Relaxed structures: P63/mmc Hf(0001) on Fd-3m LaRu2(111)

3 cells of Hf(0001) on 1 of LaRu2(111), with [01-10] along [10-1]; the film is strained by −1.8% and −1.8% in the plane and +0.7% along its normal. The learned potential PET-MAD placed the film on the substrate, for up to three pairs of terminations. DFT then relaxed up to 6 Å on each side of the interface, with the rest of the substrate held and the rest of the film rigid, and the same atoms of each slab alone.

The interface (Hf15La6Ru12), relaxed in r2SCAN+rVV10:
33
Lattice="5.4147 0 0 -2.7073 4.6892 0 0 0 38.4" pbc="T T F"
La 2.704 4.685 6.794
Ru 2.702 0.001 8.306
Ru 1.372 2.322 8.302
Ru 4.055 2.333 8.306
La 2.695 4.685 10.048
Ru -0.011 3.122 10.489
La 2.7 1.561 11.127
Ru 0 1.563 12.764
Ru -1.354 3.908 12.764
Ru 1.354 3.908 12.764
La 2.696 1.587 14.417
Ru -0.018 0.048 14.958
La -0.109 3.2 15.461
Ru 1.129 1.038 17.151
Ru 2.336 3.249 17.214
Ru 3.93 0.793 17.336
La -0.553 3.359 18.673
Ru 2.511 1.752 19.572
Hf 0.68 1.388 21.275
Hf 0.735 4.543 21.359
Hf 3.401 2.935 21.677
Hf 4.349 1.302 23.981
Hf 1.498 2.942 23.972
Hf -1.062 4.593 23.955
Hf 0.685 1.388 26.518
Hf 3.392 2.951 26.518
Hf 0.685 4.514 26.518
Hf 4.292 1.383 29.089
Hf 1.585 2.946 29.089
Hf -1.122 4.509 29.089
Hf 0.682 1.383 31.536
Hf 3.389 2.946 31.536
Hf 0.682 4.509 31.536

The strained slab of P63/mmc Hf(0001) alone (Hf15), relaxed in r2SCAN+rVV10:
15
Lattice="5.4147 0 0 -2.7073 4.6892 0 0 0 23.04" pbc="T T F"
Hf 0.615 1.464 6.535
Hf 3.323 3.027 6.535
Hf 0.615 4.59 6.536
Hf 4.229 1.47 8.92
Hf 1.521 3.033 8.92
Hf -1.186 4.596 8.919
Hf 0.617 1.466 11.52
Hf 3.324 3.029 11.52
Hf 0.617 4.592 11.52
Hf 4.225 1.461 14.091
Hf 1.517 3.024 14.091
Hf -1.19 4.587 14.091
Hf 0.614 1.461 16.538
Hf 3.321 3.024 16.538
Hf 0.614 4.587 16.538

The interface (Hf15La6Ru12), relaxed in r2SCAN+rVV10:
33
Lattice="5.4147 0 0 -2.7073 4.6892 0 0 0 38.4" pbc="T T F"
La 2.712 1.558 7.24
Ru 0.021 3.115 7.267
Ru -0.003 1.444 9.014
Ru -1.438 3.952 9.021
Ru 1.453 3.965 9.021
La 2.705 1.56 10.697
Ru 2.707 4.682 11.393
La -0.001 3.12 11.786
Ru 1.354 0.781 13.51
Ru 4.061 0.781 13.51
Ru 2.707 3.126 13.51
La -0.03 3.155 15.098
Ru 2.669 1.618 15.891
La 5.383 0.052 16.076
Ru 2.729 0.012 18.015
Ru -1.375 2.486 18.019
Ru 1.31 2.478 18.004
La 0.024 0.208 19.102
Hf 2.721 1.757 20.477
Hf 0.011 3.331 20.699
Hf -0.006 0.122 21.744
Hf 3.393 0.143 23.647
Hf 1.022 1.919 23.604
Hf -1.674 3.085 23.655
Hf 0.005 0.143 26.165
Hf 2.712 1.706 26.165
Hf 0.005 3.269 26.165
Hf 3.613 0.138 28.735
Hf 0.906 1.701 28.735
Hf -1.802 3.264 28.735
Hf 0.002 0.138 31.183
Hf 2.709 1.701 31.183
Hf 0.002 3.264 31.183
